Relaxed crystal structures

VCrGe2 (Fm-3m), relaxed in r2SCAN:
{"group": "Fm-3m", "cell": {"a": 6.256}, "sites": [["V", "4a", 0, 0, 0], ["Cr", "4b", 0.5, 0.5, 0.5], ["Ge", "8c", 0.25, 0.25, 0.25]]}

VCrGe2 (P21), relaxed in r2SCAN:
{"group": "P2_1", "cell": {"a": 4.898, "b": 4.886, "c": 4.879, "beta": 90.01}, "sites": [["V", "2a", 0.1443, 0.136, 0.8873], ["Cr", "2a", 0.367, 0.8583, 0.3837], ["Ge", "2a", 0.8557, 0.8328, 0.6008], ["Ge", "2a", 0.6668, 0.1501, 0.0972]]}

VCrGe2 (C2/m), relaxed in r2SCAN:
{"group": "C2/m", "cell": {"a": 11.999, "b": 4.186, "c": 5.287, "beta": 106.58}, "sites": [["V", "2a", 0, 0, 0], ["V", "2c", 0, 0, 0.5], ["Cr", "4i", 0.2171, 0, 0.3595], ["Ge", "4i", 0.1942, 0, 0.864], ["Ge", "4i", 0.4395, 0, 0.7078]]}

VCrGe2 (P21/m), relaxed in r2SCAN:
{"group": "P2_1/m", "cell": {"a": 5.985, "b": 3.165, "c": 6.564, "beta": 89.4}, "sites": [["Cr", "2e", -0.0033, 0.25, 0.185], ["V", "2e", 0.5061, 0.25, 0.3251], ["Ge", "2e", 0.1763, 0.25, 0.5552], ["Ge", "2e", 0.6785, 0.25, 0.9375]]}

VCrGe2 (P4mm), relaxed in r2SCAN:
{"group": "P4mm", "cell": {"a": 3.33, "c": 5.275}, "sites": [["Ge", "1a", 0, 0, 0.148], ["V", "1b", 0.5, 0.5, 0.3784], ["Cr", "1a", 0, 0, 0.6349], ["Ge", "1b", 0.5, 0.5, 0.874]]}

VCrGe2 (Fm-3m), no spin, relaxed in r2SCAN:
{"group": "Fm-3m", "cell": {"a": 5.993}, "sites": [["V", "4a", 0, 0, 0], ["Cr", "4b", 0.5, 0.5, 0.5], ["Ge", "8c", 0.25, 0.25, 0.25]]}

VCrGe2 (Amm2), relaxed in r2SCAN:
{"group": "Amm2", "cell": {"a": 8.384, "b": 9.033, "c": 5.152}, "sites": [["V", "2a", 0, 0, 0], ["V", "4d", 0, 0.249, 0.2475], ["Cr", "2b", 0.5, 0, 0.9534], ["Cr", "4e", 0.5, 0.2405, 0.7399], ["Ge", "2a", 0, 0, 0.4996], ["Ge", "2b", 0.5, 0, 0.45], ["Ge", "8f", 0.2508, 0.1653, 0.999]]}

VCrGe2 (Cmmm), relaxed in r2SCAN:
{"group": "Cmmm", "cell": {"a": 5.309, "b": 8.783, "c": 8.415}, "sites": [["Cr", "2b", 0.5, 0, 0], ["V", "4e", 0.25, 0.25, 0], ["V", "2c", 0.5, 0, 0.5], ["Cr", "4f", 0.25, 0.25, 0.5], ["Ge", "2a", 0, 0, 0], ["Ge", "2d", 0, 0, 0.5], ["Ge", "8n", 0, 0.3302, 0.2493]]}

V3Cr3Ge2 (R3m), relaxed in r2SCAN:
{"group": "R3m", "cell": {"a": 4.233, "c": 20.744}, "sites": [["Ge", "3a", 0, 0, 0], ["Cr", "3a", 0, 0, 0.1243], ["V", "3a", 0, 0, 0.2507], ["Cr", "3a", 0, 0, 0.3756], ["Ge", "3a", 0, 0, 0.501], ["Cr", "3a", 0, 0, 0.6267], ["V", "3a", 0, 0, 0.7504], ["V", "3a", 0, 0, 0.8754]]}

VCrGe2 (C2/m), relaxed in r2SCAN:
{"group": "C2/m", "cell": {"a": 12.195, "b": 4.123, "c": 5.161, "beta": 106.01}, "sites": [["Cr", "2a", 0, 0, 0], ["Cr", "2c", 0, 0, 0.5], ["V", "4i", 0.2145, 0, 0.3687], ["Ge", "4i", 0.1906, 0, 0.861], ["Ge", "4i", 0.4292, 0, 0.7044]]}

VCrGe2 (Pnma), relaxed in r2SCAN:
{"group": "Pnma", "cell": {"a": 5.134, "b": 4.155, "c": 11.694}, "sites": [["Cr", "4c", 0.6709, 0.25, 0.2439], ["V", "4c", 0.8931, 0.25, 0.0369], ["Ge", "4c", 0.3963, 0.25, 0.0587], ["Ge", "4c", 0.9194, 0.75, 0.1799]]}

VCrGe2 (Cm), relaxed in r2SCAN:
{"group": "Cm", "cell": {"a": 12.169, "b": 4.161, "c": 5.176, "beta": 106.4}, "sites": [["V", "2a", 0, 0, 0], ["Cr", "2a", -0.0045, 0, 0.493], ["V", "2a", 0.2119, 0, 0.3621], ["Cr", "2a", 0.7895, 0, 0.6366], ["Ge", "2a", 0.19, 0, 0.8534], ["Ge", "2a", 0.8053, 0, 0.135], ["Ge", "2a", 0.4346, 0, 0.7015], ["Ge", "2a", 0.5684, 0, 0.2999]]}

VCrGe2 (P21), relaxed in r2SCAN:
{"group": "P2_1", "cell": {"a": 9.673, "b": 4.902, "c": 4.87, "beta": 90.68}, "sites": [["V", "2a", 0.068, 0.136, 0.8866], ["V", "2a", 0.1793, 0.8529, 0.3791], ["Cr", "2a", 0.5678, 0.1252, 0.8876], ["Cr", "2a", 0.6805, 0.8542, 0.3959], ["Ge", "2a", 0.4184, 0.8421, 0.5955], ["Ge", "2a", 0.9259, 0.8305, 0.5973], ["Ge", "2a", 0.3273, 0.1415, 0.0888], ["Ge", "2a", 0.828, 0.1507, 0.1031]]}

VCrGe2 (Pbam), relaxed in r2SCAN:
{"group": "Pbam", "cell": {"a": 9.023, "b": 9.806, "c": 7.952}, "sites": [["Cr", "4f", 0, 0.5, 0.2399], ["Cr", "8i", 0.0818, 0.2551, 0.2471], ["V", "8i", 0.163, 0.9536, 0.2458], ["V", "4g", 0.3307, 0.1793, 0], ["Ge", "8i", 0.3254, 0.1831, 0.3351], ["Ge", "4g", 0.155, 0.4074, 0], ["Ge", "4h", 0.1461, 0.4173, 0.5], ["Ge", "4g", 0.0365, 0.1195, 0], ["Ge", "4h", 1.0246, 0.1229, 0.5]]}

VCrGe2 (P21), no spin, relaxed in r2SCAN:
{"group": "P2_1", "cell": {"a": 9.55, "b": 4.774, "c": 4.779, "beta": 89.85}, "sites": [["V", "2a", 0.0706, 0.136, 0.8915], ["V", "2a", 0.1845, 0.8631, 0.3854], ["Cr", "2a", 0.57, 0.1453, 0.8832], ["Cr", "2a", 0.6818, 0.8679, 0.3884], ["Ge", "2a", 0.4267, 0.8541, 0.5983], ["Ge", "2a", 0.9212, 0.8458, 0.5957], ["Ge", "2a", 0.3324, 0.163, 0.0918], ["Ge", "2a", 0.823, 0.1534, 0.0993]]}

VCrGe2 (Pnma), no spin, relaxed in r2SCAN:
{"group": "Pnma", "cell": {"a": 5.025, "b": 4.114, "c": 11.382}, "sites": [["Cr", "4c", 0.6718, 0.25, 0.2442], ["V", "4c", 0.8929, 0.25, 0.0465], ["Ge", "4c", 0.3938, 0.25, 0.06], ["Ge", "4c", 0.918, 0.75, 0.1863]]}

VCrGe2 (C2/m), relaxed in r2SCAN:
{"group": "C2/m", "cell": {"a": 52.859, "b": 4.168, "c": 5.16, "beta": 89.18}, "sites": [["Cr", "2a", 0, 0, 0], ["V", "2c", 0, 0, 0.5], ["V", "4i", 0.0431, 0, 0.2414], ["V", "4i", 0.0844, 0, 0.9864], ["V", "4i", 0.0847, 0, 0.4895], ["V", "4i", 0.1313, 0, 0.7204], ["Cr", "4i", 0.6937, 0, 0.1536], ["Cr", "4i", 0.6945, 0, 0.6506], ["Cr", "4i", 0.6478, 0, 0.943], ["Cr", "4i", 0.741, 0, 0.402], ["Ge", "4i", 0.0423, 0, 0.742], ["Ge", "4i", 0.5141, 0, 0.2455], ["Ge", "4i", 0.5714, 0, 0.2369], ["Ge", "4i", 0.1265, 0, 0.2269], ["Ge", "4i", 0.5993, 0, 0.7371], ["Ge", "4i", 0.6516, 0, 0.4303], ["Ge", "4i", 0.1796, 0, 0.9048], ["Ge", "4i", 0.7366, 0, 0.9079], ["Ge", "4i", 0.2104, 0, 0.4053]]}

VCrGe2 (P21/c), relaxed in r2SCAN:
{"group": "P2_1/c", "cell": {"a": 6.9, "b": 7.248, "c": 4.987, "beta": 99.68}, "sites": [["V", "4e", 0.2344, 0.1201, 0.302], ["Cr", "4e", 0.1409, 0.7413, 0.5521], ["Ge", "4e", 0.1228, 0.0485, 0.7678], ["Ge", "4e", 0.4608, 0.673, 0.8542]]}

VCrGe2 (P21/c), no spin, relaxed in r2SCAN:
{"group": "P2_1/c", "cell": {"a": 6.747, "b": 7.12, "c": 4.89, "beta": 100.43}, "sites": [["V", "4e", 0.2217, 0.1185, 0.2914], ["Cr", "4e", 0.1337, 0.7419, 0.5448], ["Ge", "4e", 0.1293, 0.0468, 0.769], ["Ge", "4e", 0.4561, 0.676, 0.8701]]}
